Relaxed surfaces of HLi4 (R-3m)

Miller indices refer to the conventional cell with roughly a = 3.0 Å, c = 29.1 Å. A slab's termination, or an adsorbate's site, needn't be the most stable one. Unless it was free, the lattice is the bulk crystal's, which may come from another functional.

A (0001) slab (2 H and 8 Li atoms), relaxed in r2SCAN with the first 5 atoms held:
10
Lattice="2.9246 0 0 -1.4623 2.5328 0 0 0 31.9205" pbc="T T F"
Li 0 1.689 12.279
H 0 0 13.458
Li 1.462 0.844 14.638
Li 0 1.689 17.283
Li 0 0 19.887
Li 0 0 7.156
Li 1.462 0.844 9.649
Li 1.462 0.844 22.453
H 0 1.689 23.852
Li 0 0 24.82
